Relaxed structures: Fm-3m PbSe(110) on C2/m As2Te3(201)

6 cells of PbSe(110) on 3 of As2Te3(201), with [001] along [010]; the film is strained by −1.2% and −1.8% in the plane and +1.3% along its normal. The learned potential PET-MAD placed the film on the substrate, for up to three pairs of terminations. DFT then relaxed up to 6 Å on each side of the interface, with the rest of the substrate held and the rest of the film rigid, and the same atoms of each slab alone.

The strained slab of Fm-3m PbSe(110) alone (66 Pb and 66 Se atoms), relaxed in r2SCAN+rVV10:
132
Lattice="-12.0649 0 0 -6.0325 -12.8839 0 0 0 35.84" pbc="T T F"
Se -15.058 -9.662 7.005
Se -9.025 -9.662 7.005
Se -8.971 -5.369 7.002
Se -2.939 -5.369 7.002
Se -8.972 -1.071 7.002
Se -2.939 -1.071 7.003
Pb -11.919 -9.662 7.087
Pb -5.886 -9.662 7.086
Pb -12.13 -5.369 7.085
Pb -6.097 -5.369 7.085
Pb -12.133 -1.07 7.086
Pb -6.101 -1.07 7.085
Pb -15.033 -11.808 8.972
Se -12.016 -11.807 9.024
Pb -9.001 -11.808 8.972
Se -5.984 -11.807 9.025
Pb -15.033 -7.515 8.972
Se -12.016 -7.517 9.024
Pb -9.001 -7.515 8.972
Se -5.984 -7.516 9.024
Se -12.024 -3.22 9.022
Pb -9.026 -3.22 8.969
Se -5.991 -3.22 9.022
Pb -2.994 -3.221 8.969
Se -15.006 -9.663 11.398
Pb -12.048 -9.663 11.425
Se -8.974 -9.663 11.398
Pb -6.015 -9.663 11.425
Pb -12.017 -5.368 11.425
Se -9.002 -5.367 11.398
Pb -5.984 -5.367 11.425
Se -2.97 -5.367 11.398
Pb -12.02 -1.074 11.425
Se -8.999 -1.075 11.399
Pb -5.988 -1.074 11.425
Se -2.966 -1.074 11.398
Pb -15.033 -11.811 13.515
Se -12.017 -11.811 13.515
Pb -9.001 -11.811 13.515
Se -5.984 -11.811 13.515
Pb -15.033 -7.516 13.515
Se -12.017 -7.516 13.515
Pb -9.001 -7.516 13.515
Se -5.984 -7.516 13.515
Se -12.017 -3.221 13.515
Pb -9.001 -3.221 13.515
Se -5.984 -3.221 13.515
Pb -2.968 -3.221 13.515
Se -15.033 -9.663 15.716
Pb -12.017 -9.663 15.716
Se -9.001 -9.663 15.716
Pb -5.984 -9.663 15.716
Pb -12.017 -5.369 15.716
Se -9.001 -5.369 15.716
Pb -5.984 -5.369 15.716
Se -2.968 -5.369 15.716
Pb -12.017 -1.074 15.716
Se -9.001 -1.074 15.716
Pb -5.984 -1.074 15.716
Se -2.968 -1.074 15.716
Pb -15.033 -11.811 17.917
Se -12.017 -11.811 17.917
Pb -9.001 -11.811 17.917
Se -5.984 -11.811 17.917
Pb -15.033 -7.516 17.917
Se -12.017 -7.516 17.917
Pb -9.001 -7.516 17.917
Se -5.984 -7.516 17.917
Se -12.017 -3.221 17.917
Pb -9.001 -3.221 17.917
Se -5.984 -3.221 17.917
Pb -2.968 -3.221 17.917
Se -15.033 -9.663 20.117
Pb -12.017 -9.663 20.117
Se -9.001 -9.663 20.117
Pb -5.984 -9.663 20.117
Pb -12.017 -5.369 20.117
Se -9.001 -5.369 20.117
Pb -5.984 -5.369 20.117
Se -2.968 -5.369 20.117
Pb -12.017 -1.074 20.117
Se -9.001 -1.074 20.117
Pb -5.984 -1.074 20.117
Se -2.968 -1.074 20.117
Pb -15.033 -11.811 22.318
Se -12.017 -11.811 22.318
Pb -9.001 -11.811 22.318
Se -5.984 -11.811 22.318
Pb -15.033 -7.516 22.318
Se -12.017 -7.516 22.318
Pb -9.001 -7.516 22.318
Se -5.984 -7.516 22.318
Se -12.017 -3.221 22.318
Pb -9.001 -3.221 22.318
Se -5.984 -3.221 22.318
Pb -2.968 -3.221 22.318
Se -15.026 -9.663 24.418
Pb -12.019 -9.661 24.413
Se -8.994 -9.663 24.418
Pb -5.987 -9.661 24.413
Pb -12.019 -5.367 24.413
Se -8.994 -5.368 24.418
Pb -5.987 -5.367 24.413
Se -2.961 -5.368 24.418
Pb -12.019 -1.072 24.413
Se -8.994 -1.073 24.418
Pb -5.987 -1.072 24.413
Se -2.961 -1.073 24.418
Se -12.02 -11.807 26.837
Se -5.987 -11.807 26.837
Se -12.02 -7.512 26.837
Se -5.987 -7.512 26.837
Se -12.02 -3.217 26.837
Se -5.987 -3.217 26.837
Pb -15.035 -11.808 26.87
Pb -9.002 -11.808 26.87
Pb -15.035 -7.514 26.87
Pb -9.002 -7.514 26.87
Pb -9.002 -3.219 26.87
Pb -2.97 -3.219 26.87
Se -15.039 -9.659 28.826
Pb -12.013 -9.657 28.778
Se -9.006 -9.659 28.826
Pb -5.98 -9.657 28.778
Pb -12.013 -5.362 28.778
Se -9.006 -5.364 28.826
Pb -5.98 -5.362 28.778
Se -2.974 -5.364 28.826
Pb -12.013 -1.067 28.778
Se -9.006 -1.07 28.826
Pb -5.98 -1.067 28.778
Se -2.974 -1.07 28.826
